Relaxed structures from a DFT study of these cases:
- dimethylbis(methylcyclopentadienyl)hafnium adsorbed on AlN(0001), with NH2 on three in four of the top Al atoms and NH3 on the rest
- the reaction N-H* + Hf(MeCp)2Me2 → N-Hf(MeCp)2Me* + CH4 (with that N pulled off the surface in the product's settled form, so that the unit has no bond to the surface; Hf(MeCp)2Me2 = dimethylbis(methylcyclopentadienyl)hafnium) on AlN(0001), with NH2 on three in four of the top Al atoms and NH3 on the rest
- the reaction N-H* + Hf(MeCp)2Me2 → N-Hf(MeCp)Me2* + MeCpH (Hf(MeCp)2Me2 = dimethylbis(methylcyclopentadienyl)hafnium) on AlN(0001), with NH2 on three in four of the top Al atoms and NH3 on the rest

They can include metastable forms and reference structures, such as a clean host or a free molecule. Learned potentials proposed many of the starting structures, and made any amorphous part.

A slab (Al48C14H56HfN60), relaxed in r2SCAN+rVV10 with the first 57 atoms held:
179
Lattice="10.7517 0 0 -5.3759 9.3113 0 0 0 35" pbc="T T F"
H 1.787 0.009 6
H -0.886 1.552 6
H 1.786 3.095 6
H 7.163 3.113 6
H 4.49 4.656 6
H 1.787 6.216 6
H 7.163 6.199 6
H -0.885 7.759 6
H 1.787 9.303 6
N 7.169 0.002 7.022
N 4.48 1.552 7.023
N 9.854 1.552 7.022
N 1.793 3.106 7.022
N 7.169 3.103 7.022
N -0.896 4.656 7.023
N 4.478 4.656 7.022
N -3.583 6.209 7.023
N 1.793 6.206 7.022
N -0.897 7.76 7.023
N 4.48 7.759 7.023
N -3.583 9.31 7.023
Al 3.621 0.063 7.587
Al 0.896 1.552 7.617
Al 6.199 1.552 7.587
Al 3.62 3.04 7.587
Al -1.755 3.167 7.587
Al 0.823 4.656 7.587
Al 6.272 4.656 7.617
Al -1.755 6.144 7.587
Al 3.62 6.271 7.587
Al 0.896 7.76 7.617
Al 6.199 7.759 7.587
Al 3.621 9.248 7.587
N 3.584 0 9.482
N 8.96 0 9.482
N 0.896 1.552 9.482
N 6.272 1.552 9.482
N -1.792 3.104 9.482
N 3.584 3.104 9.482
N 0.896 4.656 9.482
N 6.272 4.656 9.482
N -1.792 6.208 9.482
N 3.584 6.208 9.482
N -4.48 7.759 9.482
N 0.896 7.759 9.482
Al 1.792 0 10.07
Al 7.168 0 10.07
Al -0.896 1.552 10.07
Al 4.48 1.552 10.07
Al 1.792 3.104 10.07
Al 7.168 3.104 10.07
Al -0.896 4.656 10.07
Al 4.48 4.656 10.07
Al -3.584 6.208 10.07
Al 1.792 6.208 10.07
Al -0.896 7.759 10.07
Al 4.48 7.759 10.07
N 1.791 0.007 11.946
N 7.162 6.204 11.945
N -0.889 7.758 11.945
N -0.892 1.548 11.952
N 4.48 1.554 11.958
N 1.787 3.102 11.951
N 7.168 3.108 11.951
N -0.895 4.654 11.957
N 4.483 4.652 11.951
N 1.794 6.213 11.951
N 4.478 7.759 11.958
N 1.788 9.31 11.952
Al -1.798 6.213 12.549
Al 8.953 0.003 12.57
Al 0.895 1.554 12.584
Al 6.278 1.555 12.568
Al 3.576 3.107 12.567
Al 8.96 3.095 12.565
Al 0.904 4.661 12.565
Al 6.27 4.654 12.581
Al 3.586 6.2 12.567
Al -4.475 7.763 12.553
Al 0.898 7.76 12.583
Al -1.793 9.305 12.554
N -1.784 3.094 14.448
N 0.902 4.675 14.448
N -1.804 6.214 14.422
N -4.471 7.769 14.428
N -1.79 9.3 14.43
N 0.895 1.554 14.464
N 6.274 1.563 14.453
N 3.565 3.1 14.452
N 6.27 4.654 14.459
N 3.599 6.193 14.451
N 0.897 7.759 14.462
N 3.572 9.307 14.455
Al 4.474 1.545 14.972
Al -0.901 4.665 14.957
Al 4.489 7.757 14.974
Al 1.8 0.005 15.066
Al 7.154 0.005 15.095
Al 9.857 1.538 15.094
Al 1.769 3.112 15.084
Al 7.179 3.113 15.087
Al 4.486 4.632 15.085
Al 1.811 6.224 15.084
Al 7.16 6.214 15.056
Al -0.897 7.75 15.061
N 1.876 0.088 16.929
N 7.001 0.051 16.939
N 9.89 1.391 16.938
N 4.423 1.475 16.905
N 1.583 3.166 16.928
N 7.3 3.218 16.931
N 4.545 4.449 16.927
N -0.934 4.744 16.885
N 7.061 6.233 16.919
N 1.952 6.361 16.921
N -0.867 7.65 16.929
N 4.586 7.75 16.907
H 1.033 0.563 17.249
H 5.215 0.899 17.217
H 3.524 1.03 17.184
H -0.141 4.196 17.232
H -1.82 4.339 17.211
H 7.093 5.26 17.223
H -0.872 5.745 17.162
H 5.42 7.193 17.186
H -0.032 8.15 17.235
H 4.694 8.724 17.22
H 4.512 2.429 17.268
H 3.717 7.355 17.277
H 7.186 0.908 17.439
H 9.07 1.103 17.449
H 7.957 2.627 17.418
H 1.813 4.028 17.403
H 3.696 4.218 17.423
H 2.597 5.755 17.409
H -2.879 6.651 17.36
H -1.627 8.16 17.368
H -3.543 8.498 17.391
H -0.344 2.077 17.471
H 1.885 2.39 17.501
H 6.438 3.29 17.456
H 5.083 5.094 17.49
H 1.142 6.493 17.509
H 1.97 8.57 17.467
H -0.293 6.553 19.192
H 0.304 3.914 19.29
H 6.557 4.598 19.293
H 8.526 3.238 19.702
H -2.835 7.001 19.73
C 0.517 4.651 20.048
C 0.19 6.026 20.005
H 5.148 5.235 20.142
C 6.114 4.739 20.278
H 5.924 3.756 20.71
C -2.962 6.665 20.749
H -1.145 2.394 20.811
C 8.802 3.135 20.76
C 6.991 5.565 21.156
C 0.612 6.601 21.234
H 7.931 2.717 21.277
C 1.119 4.384 21.297
H 0.538 7.643 21.505
H 1.443 3.415 21.649
Hf -1.303 5.064 21.715
C -2.422 7.279 21.91
H -1.797 8.158 21.929
C 1.202 5.591 22.031
C 7.087 5.48 22.564
C -2.852 6.54 23.031
H 6.623 4.721 23.176
H 2.934 5.989 23.206
C 1.87 5.781 23.351
H -0.21 3.445 23.755
C -0.97 4.234 23.77
H 1.443 6.622 23.898
H 1.786 4.891 23.974
H -1.9 3.793 24.144
H -2.589 6.729 24.059
H -0.65 4.968 24.517

A slab (Al48C14H56HfN60), relaxed in r2SCAN+rVV10 with the first 57 atoms held:
179
Lattice="10.7517 0 0 -5.3759 9.3113 0 0 0 35" pbc="T T F"
H 1.787 0.009 6
H -0.886 1.552 6
H 1.786 3.095 6
H 7.163 3.113 6
H 4.49 4.656 6
H 1.787 6.216 6
H 7.163 6.199 6
H -0.885 7.759 6
H 1.787 9.303 6
N 7.169 0.002 7.022
N 4.48 1.552 7.023
N 9.854 1.552 7.022
N 1.793 3.106 7.022
N 7.169 3.103 7.022
N -0.896 4.656 7.023
N 4.478 4.656 7.022
N -3.583 6.209 7.023
N 1.793 6.206 7.022
N -0.897 7.76 7.023
N 4.48 7.759 7.023
N -3.583 9.31 7.023
Al 3.621 0.063 7.587
Al 0.896 1.552 7.617
Al 6.199 1.552 7.587
Al 3.62 3.04 7.587
Al -1.755 3.167 7.587
Al 0.823 4.656 7.587
Al 6.272 4.656 7.617
Al -1.755 6.144 7.587
Al 3.62 6.271 7.587
Al 0.896 7.76 7.617
Al 6.199 7.759 7.587
Al 3.621 9.248 7.587
N 3.584 0 9.482
N 8.96 0 9.482
N 0.896 1.552 9.482
N 6.272 1.552 9.482
N -1.792 3.104 9.482
N 3.584 3.104 9.482
N 0.896 4.656 9.482
N 6.272 4.656 9.482
N -1.792 6.208 9.482
N 3.584 6.208 9.482
N -4.48 7.759 9.482
N 0.896 7.759 9.482
Al 1.792 0 10.07
Al 7.168 0 10.07
Al -0.896 1.552 10.07
Al 4.48 1.552 10.07
Al 1.792 3.104 10.07
Al 7.168 3.104 10.07
Al -0.896 4.656 10.07
Al 4.48 4.656 10.07
Al -3.584 6.208 10.07
Al 1.792 6.208 10.07
Al -0.896 7.759 10.07
Al 4.48 7.759 10.07
N 1.791 0.007 11.946
N 7.162 6.204 11.946
N -0.889 7.757 11.946
N -0.892 1.548 11.952
N 4.48 1.554 11.958
N 1.787 3.103 11.951
N 7.169 3.108 11.951
N -0.894 4.654 11.957
N 4.483 4.651 11.951
N 1.794 6.213 11.951
N 4.478 7.759 11.958
N 1.788 9.31 11.951
Al 8.953 0.003 12.567
Al 0.896 1.554 12.584
Al 6.278 1.555 12.567
Al 3.576 3.107 12.568
Al 8.96 3.096 12.566
Al 0.903 4.661 12.567
Al 6.27 4.654 12.58
Al -1.797 6.211 12.551
Al 3.586 6.199 12.567
Al -4.474 7.764 12.553
Al 0.898 7.76 12.582
Al -1.793 9.305 12.553
N -1.783 3.095 14.449
N -1.803 6.211 14.425
N -4.471 7.77 14.428
N -1.79 9.299 14.429
N 0.897 1.555 14.463
N 6.275 1.564 14.452
N 3.565 3.099 14.453
N 0.903 4.674 14.451
N 6.27 4.654 14.458
N 3.599 6.193 14.453
N 0.897 7.76 14.461
N 3.57 9.307 14.451
Al 4.474 1.544 14.97
Al -0.898 4.662 14.967
Al 4.489 7.758 14.972
Al 1.801 0.005 15.067
Al 7.154 0.005 15.093
Al 9.857 1.536 15.087
Al 1.769 3.111 15.09
Al 7.179 3.114 15.085
Al 4.487 4.632 15.086
Al 1.809 6.226 15.084
Al 7.158 6.214 15.054
Al -0.896 7.749 15.06
N 6.998 0.049 16.938
N 1.879 0.094 16.932
N 9.896 1.383 16.927
N 4.43 1.469 16.903
N 1.591 3.17 16.932
N 7.301 3.222 16.931
N 4.541 4.441 16.93
N -0.947 4.746 16.896
N 7.051 6.236 16.918
N 1.958 6.361 16.921
N -0.881 7.644 16.925
N 4.585 7.759 16.904
H 1.034 0.571 17.245
H 5.223 0.885 17.205
H 3.529 1.028 17.182
H -1.845 4.345 17.2
H 7.081 5.262 17.221
H -0.893 5.748 17.171
H 5.418 7.2 17.183
H 4.697 8.736 17.206
H 4.526 2.421 17.267
H -0.176 4.202 17.29
H 3.714 7.371 17.276
H -0.04 8.114 17.257
H 7.203 0.898 17.443
H 9.075 1.11 17.445
H 7.954 2.62 17.41
H 1.772 4.045 17.404
H 3.678 4.195 17.396
H 2.629 5.757 17.376
H -2.884 6.656 17.35
H -1.636 8.172 17.351
H -3.542 8.506 17.399
H -0.344 2.081 17.452
H 1.896 2.405 17.52
H 6.442 3.303 17.46
H 5.051 5.099 17.505
H 1.16 6.457 17.534
H 1.958 8.556 17.455
H -0.208 6.191 19.237
H 8.83 3.202 19.335
H -3.056 5.689 19.423
H 1.131 5.102 19.637
H -0.322 2.546 19.716
H -1.442 7.932 19.68
C 0.388 5.79 20.062
C -1.265 2.894 20.154
C -2.93 5.7 20.497
H 0.949 6.628 20.492
H 9.019 2.022 20.626
C -1.818 8.034 20.699
H -2.639 8.757 20.676
H 6.887 3.778 21.116
C -2.302 6.729 21.238
H -1.021 8.454 21.315
C 7.388 4.694 21.39
Hf -0.853 4.629 21.52
H 1.066 2.102 21.699
H 2.299 4.49 21.718
C 0.83 2.938 22.341
C 1.479 4.19 22.351
C -2.312 6.328 22.597
C 7.77 5.077 22.693
H 9.524 1.132 22.82
C -0.21 2.956 23.307
C 0.837 5.002 23.316
H -1.909 6.898 23.422
H 1.083 6.027 23.549
H 7.584 4.522 23.599
C 9.644 1.815 23.661
C -0.19 4.234 23.913
H 8.653 2.159 23.963
H -0.693 1.242 24.495
H -0.863 4.571 24.688

A slab (Al48C14H56HfN60), relaxed in r2SCAN+rVV10 with the first 57 atoms held:
179
Lattice="10.7517 0 0 -5.3759 9.3113 0 0 0 35" pbc="T T F"
H 1.787 0.009 6
H -0.886 1.552 6
H 1.786 3.095 6
H 7.163 3.113 6
H 4.49 4.656 6
H 1.787 6.216 6
H 7.163 6.199 6
H -0.885 7.759 6
H 1.787 9.303 6
N 7.169 0.002 7.022
N 4.48 1.552 7.023
N 9.854 1.552 7.022
N 1.793 3.106 7.022
N 7.169 3.103 7.022
N -0.896 4.656 7.023
N 4.478 4.656 7.022
N -3.583 6.209 7.023
N 1.793 6.206 7.022
N -0.897 7.76 7.023
N 4.48 7.759 7.023
N -3.583 9.31 7.023
Al 3.621 0.063 7.587
Al 0.896 1.552 7.617
Al 6.199 1.552 7.587
Al 3.62 3.04 7.587
Al -1.755 3.167 7.587
Al 0.823 4.656 7.587
Al 6.272 4.656 7.617
Al -1.755 6.144 7.587
Al 3.62 6.271 7.587
Al 0.896 7.76 7.617
Al 6.199 7.759 7.587
Al 3.621 9.248 7.587
N 3.584 0 9.482
N 8.96 0 9.482
N 0.896 1.552 9.482
N 6.272 1.552 9.482
N -1.792 3.104 9.482
N 3.584 3.104 9.482
N 0.896 4.656 9.482
N 6.272 4.656 9.482
N -1.792 6.208 9.482
N 3.584 6.208 9.482
N -4.48 7.759 9.482
N 0.896 7.759 9.482
Al 1.792 0 10.07
Al 7.168 0 10.07
Al -0.896 1.552 10.07
Al 4.48 1.552 10.07
Al 1.792 3.104 10.07
Al 7.168 3.104 10.07
Al -0.896 4.656 10.07
Al 4.48 4.656 10.07
Al -3.584 6.208 10.07
Al 1.792 6.208 10.07
Al -0.896 7.759 10.07
Al 4.48 7.759 10.07
N 1.795 0.006 11.966
N -0.89 1.549 11.959
N 4.478 1.552 11.97
N 1.788 3.099 11.957
N 7.166 3.106 11.959
N -0.898 4.655 11.97
N 4.484 4.655 11.957
N 1.787 6.213 11.955
N 7.169 6.203 11.962
N -0.894 7.761 11.967
N 4.483 7.761 11.963
N 1.789 9.309 11.963
Al 0.903 4.655 12.55
Al 3.581 6.205 12.544
Al 3.585 0.001 12.567
Al 8.96 0.003 12.555
Al 0.895 1.553 12.58
Al 6.274 1.556 12.558
Al 3.577 3.11 12.555
Al 8.957 3.092 12.558
Al 6.272 4.653 12.574
Al -1.794 6.21 12.554
Al -4.473 7.76 12.553
Al 0.898 7.76 12.568
N 3.572 3.114 14.443
N 8.962 3.088 14.447
N 0.901 4.657 14.436
N 3.573 6.209 14.425
N -4.471 7.758 14.439
N 3.58 9.306 14.447
N 0.896 1.551 14.471
N 6.27 1.56 14.45
N 6.271 4.654 14.459
N -1.788 6.211 14.464
N 0.89 7.761 14.462
N -1.778 9.308 14.481
Al 7.167 0.014 15.046
Al 4.485 1.579 14.996
Al -0.893 4.642 14.959
Al 4.477 4.668 15.044
Al -0.89 7.742 15.027
Al 4.482 7.75 14.963
Al 1.785 0 15.07
Al 9.856 1.535 15.084
Al 1.782 3.106 15.069
Al 7.175 3.109 15.081
Al 1.789 6.207 15.051
Al 7.157 6.204 15.068
N 1.852 0.026 16.941
N 9.859 1.365 16.931
N 4.385 1.785 16.944
N 1.64 3.156 16.933
N 7.217 3.228 16.915
N -0.893 4.569 16.895
N 4.455 4.629 16.907
N 7.103 6.22 16.929
N 1.803 6.257 16.906
N 4.524 7.697 16.908
N 1.617 9.296 16.89
N -0.892 8.128 17.007
H 0.029 8.686 16.963
H -1.665 8.81 17.033
H 4.359 2.828 17.1
H -0.035 4.041 17.171
H -1.751 4.091 17.206
H 5.375 7.178 17.194
H 1.011 0.504 17.267
H 3.495 1.393 17.273
H 3.657 5.124 17.294
H 5.26 5.087 17.323
H 7.231 5.266 17.268
H 1.302 7.01 17.348
H 3.694 7.208 17.262
H 4.57 8.66 17.264
H 8.964 1.148 17.355
H 1.603 2.248 17.377
H 6.373 3.456 17.423
H 2.388 3.634 17.423
H 1.587 5.418 17.428
H -0.869 5.472 17.35
H -2.914 6.744 17.382
H -3.617 8.425 17.374
H 2.148 8.636 17.441
H 6.944 0.815 17.479
H -0.457 2.061 17.519
H 7.719 2.597 17.527
H 5.127 1.428 17.553
C -0.857 7.593 18.396
H -0.23 6.708 18.492
H -1.856 7.353 18.76
H -0.43 8.361 19.052
H 4.839 3.575 19.176
H -1.477 2.891 19.411
H 2.02 8.035 19.443
H 7.98 4.114 19.463
H 9.573 0.34 19.602
H 3.902 1.136 19.832
C 8.387 3.227 19.956
C 4.937 3.092 20.139
C 2.305 8.657 20.279
C 8.886 0.103 20.402
H 6.239 5.488 20.362
C 4.485 1.786 20.466
Hf 6.961 1.648 20.739
H -1.992 3.562 20.944
C 5.537 3.675 21.268
H -0.34 7.913 21.307
C 6.069 5.066 21.355
C 1.693 8.619 21.57
C 8.99 0.562 21.727
C 4.808 1.564 21.83
H 7.012 5.109 21.905
H 5.356 5.717 21.871
H 0.796 6.704 21.898
C 0.528 7.764 21.954
H 9.76 1.213 22.113
C 5.516 2.709 22.322
C 7.865 0.096 22.446
H 4.567 0.682 22.401
H 0.213 7.965 22.979
H 5.8 2.89 23.348
H 7.667 0.265 23.495

A slab (Al48C14H56HfN60), relaxed in r2SCAN+rVV10 with the first 57 atoms held:
179
Lattice="10.7517 0 0 -5.3759 9.3113 0 0 0 35" pbc="T T F"
H 1.787 0.009 6
H -0.886 1.552 6
H 1.786 3.095 6
H 7.163 3.113 6
H 4.49 4.656 6
H 1.787 6.216 6
H 7.163 6.199 6
H -0.885 7.759 6
H 1.787 9.303 6
N 7.169 0.002 7.022
N 4.48 1.552 7.023
N 9.854 1.552 7.022
N 1.793 3.106 7.022
N 7.169 3.103 7.022
N -0.896 4.656 7.023
N 4.478 4.656 7.022
N -3.583 6.209 7.023
N 1.793 6.206 7.022
N -0.897 7.76 7.023
N 4.48 7.759 7.023
N -3.583 9.31 7.023
Al 3.621 0.063 7.587
Al 0.896 1.552 7.617
Al 6.199 1.552 7.587
Al 3.62 3.04 7.587
Al -1.755 3.167 7.587
Al 0.823 4.656 7.587
Al 6.272 4.656 7.617
Al -1.755 6.144 7.587
Al 3.62 6.271 7.587
Al 0.896 7.76 7.617
Al 6.199 7.759 7.587
Al 3.621 9.248 7.587
N 3.584 0 9.482
N 8.96 0 9.482
N 0.896 1.552 9.482
N 6.272 1.552 9.482
N -1.792 3.104 9.482
N 3.584 3.104 9.482
N 0.896 4.656 9.482
N 6.272 4.656 9.482
N -1.792 6.208 9.482
N 3.584 6.208 9.482
N -4.48 7.759 9.482
N 0.896 7.759 9.482
Al 1.792 0 10.07
Al 7.168 0 10.07
Al -0.896 1.552 10.07
Al 4.48 1.552 10.07
Al 1.792 3.104 10.07
Al 7.168 3.104 10.07
Al -0.896 4.656 10.07
Al 4.48 4.656 10.07
Al -3.584 6.208 10.07
Al 1.792 6.208 10.07
Al -0.896 7.759 10.07
Al 4.48 7.759 10.07
N 1.791 0.006 11.946
N 7.162 6.203 11.946
N -0.89 7.758 11.946
N -0.893 1.548 11.951
N 4.48 1.554 11.958
N 1.787 3.102 11.95
N 7.168 3.108 11.952
N -0.895 4.654 11.958
N 4.484 4.652 11.951
N 1.794 6.214 11.95
N 4.478 7.759 11.958
N 1.788 9.31 11.951
Al 8.953 0.003 12.568
Al 0.895 1.553 12.582
Al 6.278 1.555 12.567
Al 3.577 3.107 12.566
Al 8.96 3.096 12.565
Al 0.904 4.661 12.563
Al 6.27 4.654 12.584
Al -1.799 6.212 12.552
Al 3.586 6.199 12.566
Al -4.474 7.763 12.554
Al 0.898 7.76 12.582
Al -1.793 9.305 12.554
N -1.783 3.094 14.449
N 0.905 4.676 14.446
N -1.805 6.212 14.428
N 3.599 6.194 14.449
N -4.47 7.767 14.43
N -1.79 9.3 14.43
N 0.895 1.552 14.46
N 6.274 1.563 14.451
N 3.566 3.1 14.45
N 6.27 4.655 14.463
N 0.897 7.76 14.46
N 3.571 9.307 14.452
Al 4.473 1.546 14.972
Al -0.896 4.663 14.957
Al 4.488 7.758 14.971
Al 1.799 0.004 15.066
Al 7.153 0.005 15.091
Al 9.858 1.538 15.09
Al 1.769 3.111 15.082
Al 7.18 3.111 15.089
Al 4.484 4.633 15.087
Al 1.812 6.225 15.08
Al 7.159 6.213 15.067
Al -0.897 7.75 15.061
N 1.866 0.093 16.929
N 6.995 0.064 16.935
N 9.887 1.382 16.934
N 4.415 1.483 16.905
N 1.58 3.149 16.918
N 7.281 3.222 16.93
N 4.525 4.453 16.931
N -0.939 4.747 16.884
N 7.043 6.234 16.931
N 1.933 6.383 16.922
N -0.862 7.653 16.928
N 4.569 7.75 16.904
H 1.011 0.553 17.238
H 5.205 0.91 17.225
H 3.514 1.039 17.182
H -1.842 4.357 17.184
H 7.073 5.266 17.248
H -0.873 5.749 17.156
H 5.405 7.198 17.184
H -0.04 8.175 17.234
H 4.665 8.726 17.216
H 4.5 2.439 17.264
H -0.169 4.189 17.264
H 3.697 7.344 17.259
H 7.171 0.937 17.411
H 9.04 1.134 17.423
H 6.421 3.353 17.447
H 1.777 3.988 17.442
H 3.664 4.223 17.407
H 2.511 5.735 17.438
H -2.921 6.67 17.398
H -1.632 8.141 17.372
H -3.538 8.507 17.399
H -0.363 2.088 17.458
H 1.85 2.353 17.48
H 7.929 2.669 17.471
H 5.042 5.114 17.497
H 1.087 6.545 17.453
H 1.987 8.6 17.472
H -1.928 3.737 19.244
H 1.022 5.093 19.233
H -1.226 6.552 19.253
H -1.214 2.243 19.88
H 1.666 3.568 19.871
H 1.301 7.399 19.895
C 1.32 4.57 20.148
C -1.727 3.172 20.157
C -1.302 6.489 20.331
H 8.048 2.892 20.568
H 2.182 5.108 20.557
H 7.478 5.514 20.65
H 0.717 8.775 20.826
C 0.924 7.701 20.873
C -2.379 5.95 21.068
C -0.317 6.954 21.235
Hf -0.447 4.409 21.523
H 0.784 1.456 21.564
H 1.717 7.549 21.607
H 8.837 0.891 21.779
C 0.51 2.187 22.311
C -2.056 6.046 22.44
H 2.366 3.393 22.52
C -0.778 6.66 22.541
C 8.855 1.336 22.775
C 1.345 3.21 22.813
H 7.894 1.824 22.945
C -0.759 2.29 22.928
H -2.677 5.73 23.264
H 8.946 0.523 23.501
H -0.262 6.902 23.458
C 0.589 3.976 23.727
C -0.713 3.411 23.791
H 0.942 4.827 24.289
H -1.522 3.75 24.42

A slab (Al48C14H56HfN60), relaxed in r2SCAN+rVV10 with the first 57 atoms held:
179
Lattice="10.7517 0 0 -5.3759 9.3113 0 0 0 35" pbc="T T F"
H 1.787 0.009 6
H -0.886 1.552 6
H 1.786 3.095 6
H 7.163 3.113 6
H 4.49 4.656 6
H 1.787 6.216 6
H 7.163 6.199 6
H -0.885 7.759 6
H 1.787 9.303 6
N 7.169 0.002 7.022
N 4.48 1.552 7.023
N 9.854 1.552 7.022
N 1.793 3.106 7.022
N 7.169 3.103 7.022
N -0.896 4.656 7.023
N 4.478 4.656 7.022
N -3.583 6.209 7.023
N 1.793 6.206 7.022
N -0.897 7.76 7.023
N 4.48 7.759 7.023
N -3.583 9.31 7.023
Al 3.621 0.063 7.587
Al 0.896 1.552 7.617
Al 6.199 1.552 7.587
Al 3.62 3.04 7.587
Al -1.755 3.167 7.587
Al 0.823 4.656 7.587
Al 6.272 4.656 7.617
Al -1.755 6.144 7.587
Al 3.62 6.271 7.587
Al 0.896 7.76 7.617
Al 6.199 7.759 7.587
Al 3.621 9.248 7.587
N 3.584 0 9.482
N 8.96 0 9.482
N 0.896 1.552 9.482
N 6.272 1.552 9.482
N -1.792 3.104 9.482
N 3.584 3.104 9.482
N 0.896 4.656 9.482
N 6.272 4.656 9.482
N -1.792 6.208 9.482
N 3.584 6.208 9.482
N -4.48 7.759 9.482
N 0.896 7.759 9.482
Al 1.792 0 10.07
Al 7.168 0 10.07
Al -0.896 1.552 10.07
Al 4.48 1.552 10.07
Al 1.792 3.104 10.07
Al 7.168 3.104 10.07
Al -0.896 4.656 10.07
Al 4.48 4.656 10.07
Al -3.584 6.208 10.07
Al 1.792 6.208 10.07
Al -0.896 7.759 10.07
Al 4.48 7.759 10.07
N 1.791 0.006 11.947
N 1.786 3.102 11.948
N -0.893 1.552 11.955
N 4.482 1.553 11.959
N 7.168 3.109 11.956
N -0.898 4.653 11.959
N 4.484 4.654 11.951
N 1.794 6.212 11.95
N 7.162 6.204 11.951
N -0.888 7.756 11.951
N 4.478 7.761 11.963
N 1.79 9.31 11.956
Al -1.793 9.305 12.548
Al 8.956 0.006 12.57
Al 0.896 1.555 12.579
Al 6.279 1.556 12.567
Al 3.574 3.108 12.558
Al 8.959 3.097 12.569
Al 0.902 4.658 12.558
Al 6.269 4.654 12.583
Al -1.798 6.21 12.555
Al 3.584 6.199 12.563
Al -4.474 7.764 12.558
Al 0.901 7.758 12.583
N 3.571 3.101 14.44
N 0.895 4.674 14.439
N -1.805 6.212 14.436
N 3.591 6.192 14.449
N -4.473 7.77 14.44
N -1.791 9.301 14.426
N 8.952 0.003 14.463
N 0.895 1.548 14.461
N 6.279 1.562 14.456
N -1.784 3.096 14.461
N 6.269 4.654 14.467
N 0.905 7.759 14.467
Al 4.473 1.548 14.952
Al -0.895 4.665 14.968
Al 4.482 7.755 14.967
Al 1.805 0.009 15.065
Al 7.158 0.006 15.094
Al -0.886 1.543 15.091
Al 1.774 3.114 15.132
Al 7.178 3.114 15.093
Al 4.48 4.632 15.078
Al 1.803 6.211 15.085
Al 7.156 6.211 15.068
Al -0.893 7.753 15.051
N 7.018 0.034 16.944
N 4.427 1.514 16.883
N 7.283 3.229 16.942
N 4.487 4.413 16.928
N -0.913 4.79 16.913
N 7.036 6.242 16.935
N -0.917 7.697 16.921
N 4.486 7.681 16.906
N 1.843 0.021 16.956
N -0.794 1.422 16.953
N 1.877 6.315 16.95
H 0.989 0.536 17.19
H 5.215 0.948 17.222
H 3.534 1.088 17.171
H 4.509 2.49 17.208
H -0.913 5.803 17.166
H 3.616 7.202 17.206
H 5.338 7.155 17.187
H -1.773 4.34 17.253
H -0.083 4.333 17.299
H 3.543 4.282 17.284
H 7.03 5.276 17.26
H -1.706 8.24 17.261
H -0.105 8.219 17.253
H -3.722 8.386 17.285
H 4.529 8.634 17.275
H 7.194 0.889 17.45
H -0.249 2.145 17.414
H 2.044 5.408 17.379
H -2.89 6.636 17.376
H 1.028 6.663 17.382
H 9.121 1.244 17.494
H 7.904 2.631 17.463
H 6.415 3.342 17.453
H 4.934 5.112 17.509
H 1.984 8.562 17.486
H 2.063 2.738 18.219
H 2.238 0.592 18.9
H -2.122 7.606 19.16
C 2.389 2.575 19.274
H 3.464 2.731 19.34
H 5.873 8.217 19.425
H 5.194 0.412 19.531
N 2.063 1.199 19.723
H 1.051 1.141 19.829
H 1.885 3.303 19.911
H 5.582 6.638 20.11
C -2.241 7.57 20.233
H 5.311 1.954 20.38
C 5.909 7.652 20.36
C 5.155 0.878 20.524
H -0.132 7.384 20.903
C -3.471 7.636 20.951
H 6.039 0.506 21.059
H 5.176 8.076 21.05
C -1.18 7.437 21.155
Hf 3.182 0.381 21.543
H 3.524 3.505 21.765
H 0.999 2.597 22.11
C -3.14 7.559 22.329
C 3.216 2.701 22.416
C -1.729 7.438 22.455
C 1.888 2.22 22.595
H 6.027 2.551 22.572
H -3.85 7.569 23.143
C 4.085 1.958 23.263
H -1.177 7.352 23.379
C 1.936 1.173 23.542
C 5.537 2.215 23.485
H 6.052 1.318 23.834
H 1.093 0.595 23.889
C 3.283 1.01 23.947
H 5.675 2.992 24.243
H 3.645 0.289 24.666
